Relaxed point defects in TiO2 (C2/m)

Each is one defect in a periodic cell, named by the atoms that it adds and removes. Nearby atoms may have rearranged, and its site needn't be the most stable one. Unless it was free, the lattice is the bulk crystal's, which may come from another functional.

O in place of one Ti atom (O65Ti31, charge -1, atomic moments summing to 0.9 μB), loosely relaxed in r2SCAN:
96
Lattice="1.9162 7.4665 -6.2751 1.9162 -7.4665 -6.2751 -10.2707 0 -6.2688" pbc="T T T"
O -6.357 -0.065 -16.788
O -4.52 0.001 -14.495
O -6.134 -1.875 -14.422
Ti -4.1 -1.845 -14.398
O -0.008 -0.005 -14.428
Ti -4.094 1.847 -14.389
O -6.129 1.88 -14.418
Ti -6.56 -3.741 -14.297
Ti -6.559 3.746 -14.305
Ti -6.509 0.009 -14.246
O -3.868 -1.92 -12.6
O 2.146 -0.005 -12.608
O -3.865 1.928 -12.593
O -6.717 -3.729 -12.484
O -0.607 -1.88 -12.531
O -6.804 0.006 -12.483
O -0.603 1.868 -12.525
O -6.714 3.748 -12.494
O -7.592 -6.958 -11.615
Ti -4.022 -1.889 -10.782
Ti -0.424 -1.902 -10.777
O -4.498 0.006 -10.753
Ti 1.954 -0.01 -10.776
Ti -4.026 1.899 -10.775
Ti -0.422 1.891 -10.771
Ti -4.116 -5.661 -10.676
Ti -6.475 -3.756 -10.689
O -4.47 -3.691 -10.676
O 1.599 -1.889 -10.712
Ti -6.433 0.011 -10.711
O 1.611 1.872 -10.713
O -4.48 3.701 -10.679
Ti -6.483 3.779 -10.7
Ti -4.128 5.672 -10.686
O -0.034 -3.741 -10.359
O -0.023 -0.006 -10.378
O -0.03 3.732 -10.363
O -6.118 -1.846 -10.333
O -6.122 1.859 -10.329
O -6.045 -5.515 -10.237
O -2.243 -5.528 -10.188
O -8.337 -3.694 -10.196
O -2.23 -1.852 -10.218
O -8.355 0.015 -10.208
O -2.23 1.852 -10.217
O -8.339 3.666 -10.185
O -6.062 5.533 -10.246
O -2.248 5.527 -10.196
O 2.015 -0.018 -8.702
O 1.927 -3.757 -8.589
O -4.156 -1.828 -8.573
O -4.157 1.834 -8.57
O 1.927 3.751 -8.593
O -4.159 5.592 -8.552
O -4.155 -5.598 -8.543
O -0.275 -5.596 -8.461
O -0.243 -1.864 -8.466
O -6.378 0.005 -8.496
O -0.238 1.857 -8.469
O -0.275 5.59 -8.466
O -6.41 -3.698 -8.416
O -6.424 3.694 -8.41
Ti -8.474 -0.001 -8.281
Ti -2.367 -5.586 -8.113
O -1.904 -3.714 -8.101
Ti -2.373 -1.855 -8.099
O -8.03 -1.817 -8.052
O -1.851 -0.002 -8.118
Ti 0.162 -0.005 -8.092
Ti -2.373 1.851 -8.098
O -1.9 3.708 -8.105
Ti -2.372 5.579 -8.12
Ti 0.108 -3.729 -8.041
Ti -5.978 -1.859 -8.026
O -8.052 1.794 -7.96
Ti -5.976 1.861 -8.013
Ti 0.111 3.723 -8.04
O 0.327 -3.726 -6.288
O -2.558 -1.854 -6.252
O -5.826 -1.849 -6.279
O 0.381 0 -6.326
O -2.559 1.849 -6.253
O -5.799 1.859 -6.269
O 0.33 3.717 -6.287
O -9.044 -0.417 -6.129
Ti -2.389 -1.885 -4.488
Ti 0.103 -0.002 -4.498
Ti -2.389 1.878 -4.488
Ti 0.165 -3.716 -4.429
O -0.325 -1.857 -4.437
O -6.14 0.004 -4.352
O -0.332 1.852 -4.44
Ti 0.167 3.706 -4.428
O -1.965 -0.004 -4.1
O -0.013 0.009 -2.338
Ti -1.853 -0.005 -1.828

O in place of one Ti atom (O65Ti31, charge -3, atomic moments summing to 0.9 μB), loosely relaxed in r2SCAN:
96
Lattice="1.9162 7.4665 -6.2751 1.9162 -7.4665 -6.2751 -10.2707 0 -6.2688" pbc="T T T"
Ti -4.604 0.023 -17.01
O -6.389 0.081 -16.751
O -6.204 -1.828 -14.93
O -4.267 -0.001 -14.836
O -0.054 0.011 -14.413
O -6.064 1.953 -14.379
Ti -6.545 3.687 -14.383
Ti -6.582 -3.771 -14.31
Ti -4.122 -1.76 -14.343
Ti -4.221 1.817 -14.343
O -6.081 -1.78 -13.54
O -3.691 -1.809 -12.565
O -3.88 1.867 -12.573
O -6.818 -3.946 -12.468
O -0.64 -1.877 -12.527
O -6.795 0.005 -12.491
O 2.074 0.015 -12.539
O -0.673 1.894 -12.529
O -6.74 3.794 -12.515
O -4.506 -3.714 -10.753
Ti -4.024 -1.841 -10.782
Ti -0.423 -1.841 -10.766
Ti -6.538 0.012 -10.827
Ti -4.063 1.87 -10.754
Ti -0.449 1.863 -10.773
Ti -6.526 3.744 -10.773
Ti -4.04 -5.588 -10.709
Ti -6.517 -3.732 -10.733
O 1.583 -1.853 -10.676
O -4.485 0.013 -10.697
O 1.553 1.889 -10.688
O -4.51 3.743 -10.704
Ti -4.048 5.61 -10.734
Ti 2.101 0.029 -10.535
O -6.127 -1.864 -10.418
O -0.161 0.012 -10.395
O -6.134 1.897 -10.363
O -0.069 3.748 -10.355
O -6.106 5.613 -10.391
O -6.111 -5.587 -10.33
O -0.05 -3.723 -10.347
O -2.244 -5.571 -10.228
O -8.369 -3.708 -10.214
O -2.246 -1.891 -10.205
O -8.373 0.017 -10.185
O -2.275 1.905 -10.218
O -8.36 3.687 -10.249
O -2.255 5.6 -10.221
O 1.808 0.019 -8.678
O -4.179 -5.53 -8.619
O 1.911 -3.714 -8.575
O -4.178 -1.849 -8.606
O -4.188 1.9 -8.584
O 1.895 3.738 -8.594
O -4.188 5.561 -8.604
O -6.355 -3.699 -8.5
O -0.32 1.885 -8.455
O -0.298 -5.584 -8.449
O -0.308 -1.854 -8.447
O -6.369 0.022 -8.418
O -6.442 3.78 -8.407
O -0.311 5.612 -8.446
O -8.035 1.888 -8.169
Ti -2.436 -5.586 -8.111
O -1.933 -3.721 -8.115
O -7.998 -1.851 -8.139
Ti -6.002 -1.856 -8.064
Ti -2.396 -1.841 -8.111
Ti -8.479 -0.024 -8.088
O -1.969 0.012 -8.131
Ti 0.148 0.018 -8.059
Ti -6.008 1.887 -8.06
Ti -2.392 1.869 -8.103
O -1.938 3.743 -8.127
Ti 0.081 3.749 -8.057
Ti -2.41 5.608 -8.102
Ti 0.064 -3.722 -8.043
O 0.273 -3.712 -6.282
O -5.768 -1.892 -6.302
O -8.503 0.038 -6.261
O 0.283 0.019 -6.259
O -5.8 1.9 -6.302
O 0.269 3.743 -6.29
O -2.556 -1.865 -6.247
O -2.543 1.893 -6.245
Ti -2.349 -1.851 -4.488
Ti -2.335 1.877 -4.481
Ti 0.107 -3.731 -4.422
O -0.343 -1.859 -4.398
O -6.342 0.014 -4.443
Ti 0.13 0.014 -4.437
O -0.336 1.887 -4.388
Ti 0.127 3.759 -4.436
O -1.978 0.012 -4.109
O -0.016 -0.005 -2.277
Ti -1.849 0.016 -1.706

Ti in place of one O atom (O63Ti33, charge +2), loosely relaxed in r2SCAN:
96
Lattice="1.9162 7.4665 -6.2751 1.9162 -7.4665 -6.2751 -10.2707 0 -6.2688" pbc="T T T"
Ti -4.677 -0.041 -17.058
O -6.432 -0.105 -16.459
Ti -2.318 -0.016 -14.784
O -4.39 -0.054 -14.599
Ti -6.599 -3.826 -14.411
Ti -6.607 0.037 -14.381
O -0.353 -0.013 -14.425
O -6.179 1.859 -14.414
Ti -6.621 3.758 -14.383
Ti -4.188 -1.981 -14.288
Ti -4.205 1.91 -14.312
O -6.696 -3.553 -12.568
O -6.72 -0.207 -12.563
O 2.128 -0.014 -12.586
O -3.913 1.827 -12.56
O -3.931 -1.893 -12.539
O -0.684 -1.888 -12.521
O -0.661 1.866 -12.519
O -6.79 3.715 -12.533
Ti -4.062 -5.487 -10.783
Ti -6.589 -3.727 -10.807
Ti -0.471 -1.883 -10.76
Ti -6.595 -0.046 -10.789
Ti -0.456 1.858 -10.755
Ti -6.595 3.702 -10.782
Ti -4.057 5.437 -10.795
O -4.548 -3.721 -10.697
O 1.542 -1.886 -10.724
Ti -4.077 -1.848 -10.705
O -4.577 -0.018 -10.687
Ti 1.99 -0.026 -10.737
Ti -4.073 1.804 -10.719
O 1.575 1.848 -10.694
O -4.557 3.668 -10.713
O -6.149 -5.637 -10.393
O -0.089 -3.745 -10.373
O -0.049 -0.013 -10.376
O -6.224 1.834 -10.386
O -0.081 3.716 -10.367
O -6.126 5.578 -10.371
O -6.192 -1.886 -10.334
O -2.302 -5.55 -10.213
O -8.384 -3.756 -10.239
O -2.295 -1.834 -10.222
O -8.412 -0.012 -10.215
O -2.291 1.813 -10.224
O -8.395 3.821 -10.191
O -2.303 5.513 -10.216
O 1.87 -3.733 -8.619
O -4.222 -1.866 -8.594
O 1.897 -0.075 -8.61
O -4.237 1.832 -8.597
O 1.877 3.747 -8.621
O -4.219 -5.48 -8.533
O -6.45 -3.706 -8.455
O -0.315 -1.865 -8.476
O -6.449 -0.025 -8.495
O -0.296 1.831 -8.477
O -6.476 3.67 -8.47
O -4.225 5.443 -8.533
O -0.351 -5.619 -8.438
O -0.363 5.585 -8.439
Ti -2.341 -5.502 -8.074
O -1.936 -3.674 -8.122
Ti 0.08 -3.711 -8.059
O -8.078 -1.878 -8.141
Ti -6.039 -1.871 -8.1
Ti -2.428 -1.843 -8.087
Ti -8.521 -0.037 -8.117
O -1.934 -0.013 -8.13
Ti 0.079 -0.02 -8.059
O -8.109 1.82 -8.085
Ti -6.062 1.83 -8.089
Ti -2.446 1.812 -8.089
O -1.933 3.64 -8.113
Ti 0.077 3.676 -8.055
Ti -2.344 5.476 -8.071
O 0.271 -3.729 -6.3
O -5.87 -1.806 -6.298
O 0.273 -0.006 -6.295
O -5.88 1.761 -6.295
O 0.285 3.685 -6.297
O -2.618 -1.848 -6.249
O -8.634 -0.051 -6.242
O -2.622 1.814 -6.247
Ti 0.087 -3.746 -4.466
Ti -2.39 -1.885 -4.497
Ti 0.073 -0.014 -4.472
Ti -2.391 1.854 -4.496
Ti 0.073 3.726 -4.458
O -0.39 -1.873 -4.426
O -0.384 1.848 -4.41
O -6.343 -0.028 -4.099
O -2.036 -0.015 -4.05
O -0.066 -0.034 -2.289
Ti -1.832 -0.018 -1.805

Ti in place of one O atom (O63Ti33, charge +4), loosely relaxed in r2SCAN:
96
Lattice="1.9162 7.4665 -6.2751 1.9162 -7.4665 -6.2751 -10.2707 0 -6.2688" pbc="T T T"
Ti -4.651 -0.001 -17.094
O -6.404 -0.001 -16.473
Ti -1.608 -0.002 -15.458
Ti -6.551 -3.725 -14.383
O -6.005 -1.782 -14.416
Ti -6.64 -0.001 -14.354
O -6.006 1.781 -14.418
Ti -6.552 3.724 -14.382
Ti -4.095 -1.914 -14.333
O -0.102 0.001 -14.31
Ti -4.096 1.911 -14.335
O -3.871 -1.82 -12.584
O -3.871 1.819 -12.585
O -6.7 -3.677 -12.547
O -6.83 0.001 -12.525
O 2.197 0.001 -12.546
O -6.7 3.676 -12.547
O -0.654 -1.978 -12.44
O -0.654 1.979 -12.439
Ti -4.08 -5.423 -10.945
Ti -4.079 5.423 -10.946
Ti -6.579 -3.714 -10.78
Ti -6.602 0 -10.789
Ti -6.579 3.713 -10.78
O -4.489 -3.674 -10.685
Ti -0.436 -1.867 -10.656
O 1.57 -1.879 -10.679
Ti -4.027 -1.799 -10.747
O -4.578 0 -10.721
Ti 2.031 -0.001 -10.705
Ti -4.027 1.799 -10.748
Ti -0.435 1.868 -10.656
O 1.571 1.879 -10.679
O -4.489 3.673 -10.687
O -6.061 -5.605 -10.413
O -6.181 -1.864 -10.363
O -0.045 0 -10.368
O -6.181 1.864 -10.363
O -6.06 5.604 -10.412
O -0.098 -3.752 -10.287
O -0.098 3.752 -10.286
O -2.374 -5.835 -10.16
O -8.368 -3.77 -10.233
O -2.269 -1.79 -10.19
O -8.404 0 -10.196
O -2.269 1.792 -10.19
O -8.368 3.772 -10.233
O -2.374 5.834 -10.16
O 1.927 -3.715 -8.587
O -4.208 -1.809 -8.627
O 1.881 -0.001 -8.622
O -4.208 1.808 -8.627
O 1.927 3.714 -8.587
O -4.135 -5.804 -8.514
O -6.38 -3.741 -8.52
O -6.44 0 -8.477
O -6.381 3.741 -8.52
O -4.136 5.803 -8.512
O -0.364 -5.579 -8.359
O -0.299 -1.845 -8.45
O -0.299 1.845 -8.45
O -0.364 5.579 -8.359
Ti -6.039 -1.858 -8.195
Ti -6.039 1.856 -8.194
O -1.959 -3.645 -8.142
O -8.053 -1.891 -8.143
Ti -2.456 -1.799 -8.064
Ti -8.512 -0.001 -8.126
Ti -2.456 1.799 -8.064
O -8.053 1.891 -8.144
O -1.96 3.645 -8.141
Ti 0.14 -3.675 -8.048
O -1.925 0 -8.041
Ti 0.094 0 -7.999
Ti 0.141 3.674 -8.048
Ti -2.277 -5.396 -7.912
Ti -2.277 5.398 -7.913
O -5.772 -1.963 -6.412
O -5.772 1.965 -6.412
O 0.271 -3.691 -6.286
O -8.654 0.002 -6.286
O 0.308 0.001 -6.256
O 0.271 3.692 -6.286
O -2.656 -1.88 -6.214
O -2.655 1.88 -6.214
Ti 0.097 -3.726 -4.451
Ti -2.396 -1.855 -4.47
O -6.37 0 -4.527
Ti -2.396 1.856 -4.47
Ti 0.097 3.725 -4.451
O -0.413 -1.861 -4.404
Ti 0.075 0 -4.427
O -0.412 1.861 -4.404
O -2.014 0 -4.016
O -0.048 -0.002 -2.298
Ti -1.822 0 -1.743

Ti in place of one O atom (O63Ti33, charge +6), loosely relaxed in r2SCAN:
96
Lattice="1.9162 7.4665 -6.2751 1.9162 -7.4665 -6.2751 -10.2707 0 -6.2688" pbc="T T T"
Ti -4.855 -0.007 -17.035
O -6.541 -0.004 -16.487
O -4.453 -0.004 -14.834
Ti -6.59 -3.716 -14.351
O -6.066 -1.857 -14.392
O -6.066 1.849 -14.392
Ti -6.59 3.71 -14.354
Ti -4.087 -1.848 -14.289
Ti -6.617 -0.003 -14.329
O -0.025 0.001 -14.267
Ti -4.09 1.839 -14.289
O -3.823 -1.764 -12.554
O 2.176 0 -12.572
O -3.824 1.757 -12.553
O -6.779 -3.674 -12.501
O -0.782 -1.846 -12.493
O -6.755 -0.004 -12.496
O -0.784 1.845 -12.49
O -6.777 3.658 -12.503
Ti -6.583 -3.704 -10.766
O -4.44 -3.693 -10.843
Ti 1.927 0 -10.751
Ti -6.58 3.694 -10.769
O -4.442 3.685 -10.837
Ti -4.099 -5.401 -10.683
Ti -0.482 -1.856 -10.739
O 1.51 -1.877 -10.703
Ti -4.042 -1.784 -10.715
Ti -6.598 -0.007 -10.741
O -4.56 -0.004 -10.652
Ti -4.043 1.775 -10.715
Ti -0.481 1.857 -10.734
O 1.508 1.875 -10.702
Ti -4.094 5.394 -10.686
O -5.993 -5.706 -10.519
O -5.994 5.693 -10.519
O -0.153 -3.743 -10.42
O -0.153 3.744 -10.423
O -6.149 -1.89 -10.319
O -0.085 0 -10.349
O -6.149 1.88 -10.308
O -8.348 -3.788 -10.196
O -8.386 -0.006 -10.181
O -8.346 3.783 -10.195
O -2.291 -1.847 -10.139
O -2.292 1.847 -10.139
O -4.157 -5.58 -8.71
O -4.157 5.577 -8.71
O 1.893 -3.764 -8.629
O -4.211 -1.872 -8.566
O 1.89 -0.001 -8.597
O -4.211 1.863 -8.561
O 1.892 3.762 -8.629
O -0.394 -5.586 -8.541
O -6.411 -0.005 -8.487
O -0.394 5.585 -8.541
O -6.357 -3.739 -8.396
O -0.314 -1.882 -8.434
O -0.314 1.882 -8.439
O -6.358 3.731 -8.393
O -1.915 0.001 -8.164
Ti -2.409 -1.854 -8.093
Ti -8.539 -0.005 -8.07
Ti -2.407 1.854 -8.097
Ti -2.416 -5.625 -7.989
O -1.969 -3.711 -7.994
Ti 0.082 -3.715 -8.014
O -7.993 -1.884 -8.037
Ti -6.027 -1.84 -8.032
Ti 0.088 -0.001 -8.037
Ti -6.031 1.83 -8.043
O -7.993 1.874 -8.037
O -1.97 3.712 -7.997
Ti 0.082 3.716 -8.014
Ti -2.415 5.629 -7.992
O 0.331 -3.773 -6.278
O 0.297 0.004 -6.279
O 0.329 3.769 -6.278
O -2.849 -1.406 -6.184
O -5.645 -1.34 -6.191
O -8.737 -0.007 -6.243
O -5.639 1.318 -6.189
O -2.845 1.408 -6.18
Ti -4.142 0.014 -5.626
O -0.391 -1.888 -4.487
Ti 0.115 -0.006 -4.468
O -0.389 1.885 -4.481
Ti 0.126 -3.776 -4.446
Ti -2.295 -1.889 -4.399
Ti -2.285 1.891 -4.39
Ti 0.129 3.777 -4.445
O -4.239 -1.362 -4.101
O -4.24 1.35 -4.104
O -1.949 -0.001 -4.044
O -0.038 -0.003 -2.329
Ti -1.854 -0.002 -1.783

Ti in place of one O atom (O63Ti33, charge -2), loosely relaxed in r2SCAN:
96
Lattice="1.9162 7.4665 -6.2751 1.9162 -7.4665 -6.2751 -10.2707 0 -6.2688" pbc="T T T"
Ti -4.641 0 -16.98
O -6.436 -0.001 -16.544
Ti -2.056 -0.001 -14.968
Ti -6.53 -3.724 -14.363
O -6.148 -1.824 -14.427
Ti -4.186 -1.775 -14.377
O -0.146 0 -14.433
O -6.149 1.824 -14.428
Ti -4.187 1.773 -14.38
Ti -6.53 3.724 -14.363
Ti -6.638 0 -14.334
O -3.938 -1.697 -12.589
O 2.106 0 -12.579
O -3.941 1.699 -12.59
O -6.683 -3.726 -12.516
O -0.623 -1.899 -12.523
O -6.773 0 -12.49
O -0.623 1.898 -12.523
O -6.684 3.725 -12.517
Ti -4.046 -5.474 -10.8
Ti -0.442 -1.862 -10.756
Ti -4.064 -1.813 -10.77
Ti -4.063 1.815 -10.771
Ti -0.442 1.862 -10.756
Ti -4.044 5.474 -10.8
Ti -6.537 -3.731 -10.739
O -4.487 -3.674 -10.679
O 1.592 -1.868 -10.68
Ti -6.574 0.001 -10.727
Ti 2.022 -0.001 -10.707
O 1.593 1.867 -10.68
Ti -6.537 3.733 -10.74
O -4.487 3.675 -10.679
O -4.548 0 -10.577
O -0.048 -3.726 -10.369
O -6.171 -1.863 -10.358
O -0.089 0 -10.421
O -6.172 1.865 -10.359
O -0.048 3.725 -10.369
O -6.1 -5.613 -10.338
O -2.273 -1.835 -10.251
O -2.273 1.835 -10.252
O -6.1 5.614 -10.338
O -2.257 -5.561 -10.231
O -8.357 -3.764 -10.243
O -8.395 0 -10.209
O -8.356 3.764 -10.243
O -2.255 5.56 -10.231
O 1.929 -3.704 -8.594
O -4.209 -1.855 -8.578
O 1.85 -0.001 -8.646
O -4.21 1.856 -8.578
O 1.929 3.703 -8.594
O -0.267 -5.56 -8.458
O -4.174 -5.513 -8.54
O -6.411 -3.738 -8.462
O -0.28 -1.837 -8.488
O -0.28 1.837 -8.489
O -6.411 3.737 -8.464
O -4.174 5.512 -8.54
O -0.267 5.559 -8.458
O -6.438 0 -8.445
O -1.897 -3.64 -8.163
O -8.072 -1.87 -8.162
O -1.937 0 -8.164
O -8.073 1.87 -8.163
O -1.897 3.638 -8.162
Ti -2.272 -5.496 -8.074
Ti 0.123 -3.689 -8.066
Ti -6.044 -1.874 -8.115
Ti -2.429 -1.84 -8.111
Ti -8.52 0 -8.058
Ti -2.43 1.84 -8.111
Ti -6.044 1.873 -8.115
Ti 0.123 3.688 -8.066
Ti -2.271 5.495 -8.074
Ti 0.07 0 -8.045
O 0.286 -3.701 -6.297
O -5.848 -1.859 -6.325
O -2.549 -1.84 -6.255
O 0.254 0.001 -6.275
O -2.55 1.839 -6.255
O -5.849 1.86 -6.324
O 0.286 3.701 -6.297
O -8.561 0.001 -6.227
Ti -2.349 -1.872 -4.491
Ti -2.35 1.873 -4.491
Ti 0.114 -3.739 -4.449
O -0.331 -1.868 -4.369
Ti 0.095 0 -4.426
O -0.331 1.868 -4.369
Ti 0.115 3.738 -4.449
O -6.281 0 -4.25
O -2.007 0 -4.061
O -0.053 -0.001 -2.267
Ti -1.883 -0.001 -1.783

Ti in place of one O atom (O63Ti33, charge +3, atomic moments summing to 0.7 μB), loosely relaxed in r2SCAN:
96
Lattice="1.9162 7.4665 -6.2751 1.9162 -7.4665 -6.2751 -10.2707 0 -6.2688" pbc="T T T"
Ti -4.678 -0.042 -17.058
O -6.432 -0.119 -16.441
Ti -2.334 -0.014 -14.792
O -4.403 -0.055 -14.606
Ti -6.629 -3.91 -14.398
O -0.372 -0.008 -14.425
Ti -6.608 0.085 -14.388
O -6.19 1.876 -14.401
Ti -6.627 3.773 -14.382
Ti -4.144 -2.003 -14.3
Ti -4.199 1.915 -14.314
O -6.7 -3.546 -12.584
O -3.933 -1.894 -12.553
O -6.704 -0.221 -12.581
O 2.135 -0.009 -12.587
O -3.909 1.834 -12.568
O -0.678 -1.886 -12.521
O -0.667 1.871 -12.519
O -6.799 3.727 -12.532
Ti -4.059 -5.484 -10.791
Ti -6.592 -3.722 -10.812
Ti -0.466 -1.881 -10.757
Ti -6.598 -0.048 -10.8
Ti -0.455 1.863 -10.755
Ti -6.604 3.698 -10.782
Ti -4.052 5.433 -10.804
O -4.549 -3.719 -10.708
O 1.546 -1.884 -10.717
Ti -4.07 -1.845 -10.706
O -4.579 -0.017 -10.699
Ti 1.984 -0.022 -10.74
Ti -4.068 1.806 -10.725
O 1.574 1.852 -10.697
O -4.565 3.668 -10.711
O -6.155 -5.634 -10.405
O -0.087 -3.744 -10.369
O -0.045 -0.01 -10.372
O -6.229 1.831 -10.386
O -0.08 3.72 -10.362
O -6.125 5.573 -10.354
O -6.191 -1.885 -10.337
O -2.307 -5.542 -10.212
O -8.381 -3.751 -10.24
O -2.293 -1.833 -10.221
O -8.41 -0.021 -10.214
O -2.293 1.815 -10.221
O -8.401 3.817 -10.167
O -2.309 5.503 -10.204
O 1.864 -3.763 -8.616
O -4.218 -1.864 -8.604
O 1.905 -0.043 -8.606
O -4.234 1.841 -8.605
O 1.88 3.759 -8.624
O -4.219 -5.483 -8.54
O -6.45 -3.706 -8.467
O -0.311 -1.863 -8.473
O -6.443 -0.025 -8.491
O -0.297 1.836 -8.476
O -4.213 5.451 -8.51
O -0.368 -5.623 -8.431
O -6.512 3.666 -8.448
O -0.367 5.596 -8.425
Ti -2.349 -5.492 -8.068
O -1.937 -3.673 -8.112
Ti 0.071 -3.708 -8.055
O -8.068 -1.877 -8.135
Ti -6.023 -1.879 -8.103
Ti -2.424 -1.837 -8.083
Ti -8.532 -0.068 -8.118
O -1.93 -0.008 -8.122
Ti 0.08 -0.016 -8.057
O -8.101 1.791 -8.081
Ti -6.032 1.805 -8.095
Ti -2.435 1.815 -8.087
O -1.924 3.645 -8.101
Ti 0.083 3.677 -8.051
Ti -2.332 5.472 -8.063
O 0.276 -3.728 -6.301
O -5.862 -1.81 -6.303
O 0.285 -0.004 -6.297
O -5.87 1.755 -6.305
O 0.299 3.687 -6.294
O -2.629 -1.845 -6.249
O -8.648 -0.062 -6.242
O -2.628 1.818 -6.25
Ti 0.085 -3.741 -4.47
Ti -2.394 -1.881 -4.498
Ti 0.072 -0.014 -4.48
Ti -2.396 1.854 -4.499
Ti 0.067 3.723 -4.463
O -0.395 -1.87 -4.432
O -0.388 1.847 -4.416
O -6.347 -0.03 -4.101
O -2.037 -0.013 -4.047
O -0.064 -0.033 -2.293
Ti -1.829 -0.011 -1.804

Ti in place of one O atom (O63Ti33, charge +1, atomic moments summing to 0.9 μB), loosely relaxed in r2SCAN:
96
Lattice="1.9162 7.4665 -6.2751 1.9162 -7.4665 -6.2751 -10.2707 0 -6.2688" pbc="T T T"
Ti -4.663 -0.038 -17.058
O -6.433 -0.103 -16.461
Ti -2.307 -0.019 -14.787
O -4.381 -0.051 -14.607
Ti -6.598 -3.81 -14.406
Ti -6.604 0.029 -14.387
O -0.34 -0.017 -14.433
O -6.181 1.855 -14.415
Ti -6.617 3.759 -14.377
Ti -4.189 -1.974 -14.297
Ti -4.205 1.91 -14.324
O -6.698 -3.563 -12.562
O -6.712 -0.204 -12.562
O 2.124 -0.015 -12.588
O -3.916 1.826 -12.567
O -3.933 -1.888 -12.545
O -0.68 -1.891 -12.523
O -0.656 1.859 -12.52
O -6.784 3.718 -12.531
Ti -4.074 -5.5 -10.767
Ti -6.579 -3.725 -10.798
Ti -0.471 -1.884 -10.763
Ti -6.588 -0.042 -10.787
Ti -0.456 1.854 -10.755
Ti -6.587 3.706 -10.776
Ti -4.075 5.46 -10.771
O -4.547 -3.715 -10.68
Ti -4.081 -1.852 -10.711
O 1.548 -1.888 -10.715
O -4.571 -0.018 -10.671
Ti 1.994 -0.028 -10.738
Ti -4.078 1.813 -10.73
O 1.581 1.845 -10.682
O -4.556 3.667 -10.697
O -6.158 -5.627 -10.383
O -0.087 -3.746 -10.374
O -0.049 -0.016 -10.378
O -6.221 1.832 -10.39
O -0.079 3.712 -10.372
O -6.14 5.576 -10.364
O -6.191 -1.881 -10.331
O -2.297 -5.559 -10.215
O -8.384 -3.755 -10.242
O -2.293 -1.842 -10.226
O -8.41 -0.01 -10.22
O -2.29 1.814 -10.229
O -8.396 3.812 -10.196
O -2.296 5.527 -10.221
O 1.867 -3.721 -8.613
O -4.224 -1.862 -8.586
O 1.895 -0.079 -8.604
O -4.236 1.83 -8.592
O 1.876 3.743 -8.616
O -4.221 -5.461 -8.535
O -0.315 -1.868 -8.475
O -6.452 -0.02 -8.483
O -0.293 1.829 -8.479
O -6.477 3.67 -8.466
O -4.223 5.417 -8.541
O -0.347 -5.62 -8.44
O -6.459 -3.702 -8.449
O -0.357 5.58 -8.443
O -8.085 -1.874 -8.152
Ti -2.347 -5.511 -8.079
O -1.938 -3.677 -8.128
Ti 0.075 -3.715 -8.062
Ti -6.042 -1.868 -8.088
Ti -2.432 -1.848 -8.092
Ti -8.519 -0.03 -8.114
O -1.935 -0.015 -8.141
Ti 0.076 -0.023 -8.062
O -8.111 1.829 -8.1
Ti -6.063 1.832 -8.082
Ti -2.448 1.811 -8.095
O -1.932 3.636 -8.123
Ti 0.076 3.675 -8.058
Ti -2.351 5.476 -8.081
O 0.263 -3.734 -6.301
O -5.882 -1.817 -6.293
O -2.607 -1.85 -6.253
O 0.265 -0.008 -6.296
O -5.886 1.781 -6.294
O -2.612 1.813 -6.25
O 0.277 3.682 -6.298
O -8.636 -0.041 -6.245
Ti 0.09 -3.747 -4.464
Ti -2.394 -1.887 -4.495
Ti 0.076 -0.016 -4.47
Ti -2.394 1.852 -4.495
Ti 0.074 3.722 -4.457
O -0.38 -1.874 -4.413
O -0.376 1.846 -4.395
O -6.362 -0.021 -4.124
O -2.031 -0.016 -4.054
O -0.068 -0.033 -2.287
Ti -1.839 -0.022 -1.809
